Relaxed structures: Fm-3m Al(111) on Fm-3m BaF2(111)

7 cells of Al(111) on 3 of BaF2(111), with [2-31] along [1-21]; the film is strained by +1.3% and +1.3% in the plane and −0.9% along its normal. The learned potential PET-MAD placed the film on the substrate, for up to three pairs of terminations. DFT then relaxed up to 6 Å on each side of the interface, with the rest of the substrate held and the rest of the film rigid, and the same atoms of each slab alone.

The interface (Al42Ba18F36), relaxed in r2SCAN+rVV10:
96
Lattice="0 7.5386 0 -6.5286 -3.7693 0 0 0 48" pbc="T T F"
F -4.352 -0.002 7.229
F -2.176 3.768 7.229
F 0 7.537 7.229
Ba -2.179 1.251 8.054
Ba -4.355 5.02 8.054
Ba -0.003 5.02 8.054
F -4.353 2.509 8.962
F -0.001 2.509 8.962
F -2.177 6.278 8.962
F -4.352 -2.511 10.698
F -6.528 1.258 10.698
F -2.175 1.258 10.698
Ba -2.181 -1.257 11.608
Ba -4.357 2.512 11.608
Ba -0.004 2.512 11.608
F -4.352 0 12.509
F 0 0 12.509
F -2.176 3.769 12.509
F -2.176 -1.256 14.286
F -4.352 2.513 14.286
F 0 2.513 14.286
Ba -4.352 0 15.175
Ba 0 0 15.175
Ba -2.176 3.769 15.175
F -4.352 -2.513 16.063
F -2.176 1.256 16.063
F 0 5.026 16.063
F -4.352 0 17.84
F 0 0 17.84
F -2.176 3.769 17.84
Ba -4.352 -2.513 18.728
Ba -2.176 1.256 18.728
Ba 0 5.026 18.728
F -2.176 -1.256 19.617
F -4.352 2.513 19.617
F 0 2.513 19.617
F -4.352 -2.513 21.393
F -2.176 1.256 21.393
F 0 5.026 21.393
Ba -4.341 2.513 22.291
Ba -0.003 2.53 22.293
Ba -2.186 6.269 22.292
F -0.004 7.519 23.146
F -4.348 0.021 23.209
F -2.176 3.778 23.202
F -0.046 2.403 24.927
F -2.334 -1.247 25.003
F -4.208 2.615 25.012
F -6.517 1.243 25.7
Ba -0.011 7.474 25.761
Ba -4.369 0.066 25.88
Ba -2.1 3.78 25.918
F -1.97 1.213 27.034
F -4.967 -2.203 27.146
Al -1.683 1.141 28.901
Al -5.292 -2.143 28.965
Al -6.305 2.774 29.345
Al -0.643 3.761 29.337
Al -2.506 5.95 29.34
Al -4.429 0.571 29.423
Al -3.477 3.261 29.39
Al -4.132 -1.103 31.601
Al -1.33 -0.509 31.598
Al -5.983 1.082 31.638
Al -3.147 1.616 31.619
Al -0.372 2.119 31.554
Al -5.05 3.787 31.608
Al -2.229 4.31 31.632
Al -5.672 -0.551 33.917
Al -2.874 -0.012 33.917
Al -0.076 0.526 33.917
Al -4.74 2.142 33.917
Al -1.942 2.68 33.917
Al -3.807 4.834 33.917
Al -1.009 5.373 33.917
Al -5.362 -2.166 36.194
Al -4.429 0.526 36.194
Al -1.631 1.065 36.194
Al -6.294 2.68 36.194
Al -3.496 3.219 36.194
Al -0.698 3.757 36.194
Al -2.563 5.911 36.194
Al -4.116 -1.091 38.468
Al -1.318 -0.552 38.468
Al -5.981 1.063 38.468
Al -3.184 1.601 38.468
Al -0.386 2.14 38.468
Al -5.049 3.755 38.468
Al -2.251 4.294 38.468
Al -5.666 -0.549 40.767
Al -2.869 -0.011 40.767
Al -0.07 0.528 40.767
Al -4.734 2.143 40.767
Al -1.936 2.681 40.767
Al -3.801 4.835 40.767
Al -1.003 5.374 40.767

The strained slab of Fm-3m Al(111) alone (Al42), relaxed in r2SCAN+rVV10:
42
Lattice="0 7.5386 0 -6.5286 -3.7693 0 0 0 25.6" pbc="T T F"
Al -5.333 -2.107 7.04
Al -4.401 0.585 7.04
Al -1.603 1.124 7.04
Al -6.266 2.739 7.04
Al -3.468 3.278 7.04
Al -0.67 3.816 7.04
Al -2.535 5.97 7.04
Al -4.108 -1.041 9.358
Al -1.31 -0.502 9.358
Al -5.973 1.113 9.358
Al -3.175 1.651 9.358
Al -0.377 2.19 9.358
Al -5.04 3.805 9.358
Al -2.242 4.344 9.358
Al -5.663 -0.509 11.662
Al -2.865 0.03 11.662
Al -0.067 0.568 11.662
Al -4.73 2.183 11.662
Al -1.932 2.722 11.662
Al -3.797 4.876 11.662
Al -0.999 5.414 11.662
Al -5.352 -2.124 13.939
Al -4.419 0.568 13.939
Al -1.621 1.107 13.939
Al -6.285 2.722 13.939
Al -3.486 3.26 13.939
Al -0.689 3.799 13.939
Al -2.554 5.953 13.939
Al -4.106 -1.049 16.212
Al -1.309 -0.511 16.212
Al -5.972 1.105 16.212
Al -3.174 1.643 16.212
Al -0.376 2.182 16.212
Al -5.039 3.797 16.212
Al -2.241 4.335 16.212
Al -5.657 -0.508 18.512
Al -2.859 0.031 18.512
Al -0.061 0.569 18.512
Al -4.724 2.185 18.512
Al -1.926 2.723 18.512
Al -3.791 4.877 18.512
Al -0.994 5.415 18.512
